Relaxed surfaces of Zr4N2H (C2/m)

Miller indices refer to the conventional cell with roughly a = 12.0 Å, b = 3.3 Å, c = 5.7 Å, beta = 118.2°. A slab's termination, or an adsorbate's site, needn't be the most stable one. Unless it was free, the lattice is the bulk crystal's, which may come from another functional.

A (001) slab (6 H, 12 N and 24 Zr atoms), relaxed in r2SCAN:
42
Lattice="3.2741 0 0 0 11.9688 0 0 0 29.9918" pbc="T T F"
H 0 0.179 7.968
Zr 0 2.122 8.656
N 1.637 3.593 8.729
Zr 1.637 8.117 8.655
N 0 9.571 8.773
Zr 0 5.157 9.034
Zr 1.637 11.176 8.971
Zr 1.637 3.393 11.068
Zr 0 9.395 11.066
N 0 5.01 11.249
N 1.637 11.003 11.217
Zr 1.637 6.585 11.441
Zr 0 0.591 11.474
H 0 2.696 12.557
H 1.637 8.695 12.558
Zr 0 4.785 13.515
Zr 1.637 10.766 13.523
N 0 0.35 13.747
N 1.637 6.339 13.747
Zr 1.637 1.946 13.973
Zr 0 7.928 13.969
Zr 0 0.118 16.019
Zr 1.637 6.105 16.023
N 1.637 1.714 16.245
N 0 7.694 16.245
Zr 0 3.267 16.469
Zr 1.637 9.248 16.477
H 0 5.337 17.434
H 1.637 11.337 17.435
Zr 1.637 1.473 18.517
Zr 0 7.448 18.551
N 1.637 9.023 18.743
N 0 3.03 18.775
Zr 1.637 4.638 18.926
Zr 0 10.64 18.924
Zr 0 2.857 21.021
Zr 1.637 8.876 20.958
N 1.637 4.462 21.219
Zr 0 5.916 21.337
N 0 10.44 21.262
Zr 1.637 11.911 21.336
H 1.637 1.885 22.024

A (001) slab (3 H, 6 N and 12 Zr atoms), relaxed in r2SCAN with the first 7 atoms held:
21
Lattice="3.2741 0 0 1.637 5.9844 0 0 0 28.969" pbc="T T F"
H 3.274 2.683 12.497
Zr 3.274 4.779 13.52
N 3.274 0.352 13.754
Zr 1.637 1.953 13.976
Zr 3.274 0.112 16.016
N 1.637 1.713 16.238
Zr 3.274 3.269 16.472
H 3.275 0.177 7.981
Zr 3.275 2.125 8.662
N 1.638 3.575 8.753
Zr 3.275 5.184 8.968
Zr 1.638 3.409 11.062
N 3.274 5.016 11.216
Zr 3.274 0.593 11.474
H 3.274 5.347 17.437
Zr 1.637 1.464 18.539
N 3.274 3.036 18.742
Zr 1.637 4.654 18.92
Zr 3.274 2.88 20.952
N 1.637 4.439 21.239
Zr 3.273 5.912 21.352

A (100) slab (3 H, 6 N and 12 Zr atoms), relaxed in r2SCAN with the first 7 atoms held:
21
Lattice="3.2741 0 0 0 5.6719 0 0 0 29.4749" pbc="T T F"
H 1.637 2.841 12.773
Zr 1.637 0.949 14.136
Zr 0 3.799 14.116
N 0 0.006 15.397
N 1.637 2.846 15.421
Zr 0 1.903 16.682
Zr 1.637 4.725 16.702
H 0 5.619 7.709
Zr 1.637 0.907 8.846
Zr 0 3.804 8.885
N 1.637 2.83 10.117
N 0 0.01 10.191
Zr 0 1.891 11.407
Zr 1.637 4.731 11.406
H 0 0.012 18.054
Zr 1.637 0.973 19.406
Zr 0 3.802 19.429
N 0 0.024 20.689
N 1.637 2.855 20.676
Zr 0 1.91 21.936
Zr 1.637 4.745 21.934

A (31-1) slab (10 H, 20 N and 40 Zr atoms), relaxed in r2SCAN:
70
Lattice="6.549 0 0 3.2846 11.9759 0 0 0 27.484" pbc="T T F"
H 3.278 11.813 7.98
Zr 1.658 3.859 8.631
Zr 4.909 3.861 8.63
Zr 6.547 9.82 8.623
N 3.281 2.337 8.739
N 6.56 2.416 8.737
N 4.913 8.337 8.718
N 8.198 8.364 8.722
Zr 3.288 9.873 8.669
Zr 1.62 0.805 8.982
Zr 4.941 0.816 9.007
Zr 3.286 6.814 9.012
Zr 6.552 6.811 9.048
H 3.285 4.737 9.896
H 4.92 10.74 9.852
Zr 3.272 2.568 11.075
Zr 6.56 2.577 11.055
Zr 4.913 8.56 11.083
Zr 8.2 8.566 11.068
N 1.648 0.988 11.23
N 4.911 0.974 11.219
N 3.281 6.983 11.25
N 6.556 6.959 11.247
Zr 6.57 11.363 11.447
Zr 1.641 5.384 11.465
Zr 4.921 5.375 11.453
Zr 3.282 11.385 11.492
H 4.918 3.291 12.527
H 6.562 9.285 12.53
Zr 1.646 1.203 13.517
Zr 4.908 1.212 13.527
Zr 3.287 7.191 13.526
Zr 6.55 7.195 13.528
N 1.64 5.612 13.735
N 4.922 5.632 13.749
N 3.283 11.597 13.746
N 6.563 11.623 13.738
Zr 6.561 4.049 13.956
Zr 3.275 4.053 13.958
Zr 4.916 10.041 13.967
Zr 8.203 10.032 13.957
H 6.549 1.958 14.954
H 8.192 7.953 14.957
Zr 1.641 5.869 16.031
Zr 4.921 5.86 16.019
Zr 6.564 11.835 15.992
Zr 3.276 11.857 16.037
N 3.28 4.261 16.234
N 6.555 4.285 16.237
N 4.914 10.256 16.254
N 8.2 10.27 16.265
Zr 1.649 2.684 16.401
Zr 4.911 2.678 16.416
Zr 3.29 8.676 16.409
Zr 6.551 8.667 16.429
H 1.642 0.504 17.632
H 3.277 6.507 17.588
Zr 6.559 4.433 18.436
Zr 3.276 4.43 18.472
Zr 4.942 10.439 18.502
Zr 8.17 10.428 18.477
N 6.551 8.828 18.747
N 3.281 8.907 18.745
Zr 3.274 1.371 18.815
N 1.648 2.907 18.766
N 4.913 2.88 18.762
Zr 6.564 1.424 18.861
Zr 4.903 7.385 18.853
Zr 8.202 7.383 18.854
H 6.569 11.407 19.504

A (101) slab (6 H, 12 N and 24 Zr atoms), relaxed in r2SCAN with the first 17 atoms held:
42
Lattice="3.2741 0 0 0 15.4805 0 0 0 27.1839" pbc="T T F"
N 1.637 4.441 11.65
H 0 8.305 11.66
N 1.637 12.168 11.67
Zr 0 2.855 11.957
Zr 0 10.619 11.951
Zr 1.637 0.327 13.301
Zr 1.637 8.091 13.296
H 1.637 2.641 13.592
N 0 6.504 13.602
N 0 14.258 13.582
Zr 1.637 4.955 13.883
Zr 1.637 12.671 13.888
Zr 0 2.427 15.227
Zr 0 10.143 15.232
N 1.637 0.84 15.534
N 1.637 8.594 15.513
H 0 12.457 15.524
Zr 0 9.56 7.656
N 1.637 7.982 7.83
H 0 4.496 8.198
Zr 0 6.565 8.214
Zr 1.637 3.87 9.44
Zr 1.637 11.715 9.473
N 0 2.268 9.733
N 0 10.148 9.75
H 1.637 14.106 9.928
Zr 1.637 0.84 10.077
Zr 1.637 8.558 10.085
Zr 0 5.997 11.364
Zr 0 13.758 11.361
Zr 0 6.994 15.827
Zr 0 14.766 15.852
Zr 1.637 4.45 17.125
Zr 1.637 12.199 17.098
H 1.637 6.662 17.262
N 0 10.611 17.431
N 0 3.001 17.49
Zr 1.637 1.423 17.691
Zr 1.637 9.035 17.709
Zr 0 14.177 18.995
N 1.637 12.75 19.345
Zr 0 11.184 19.525
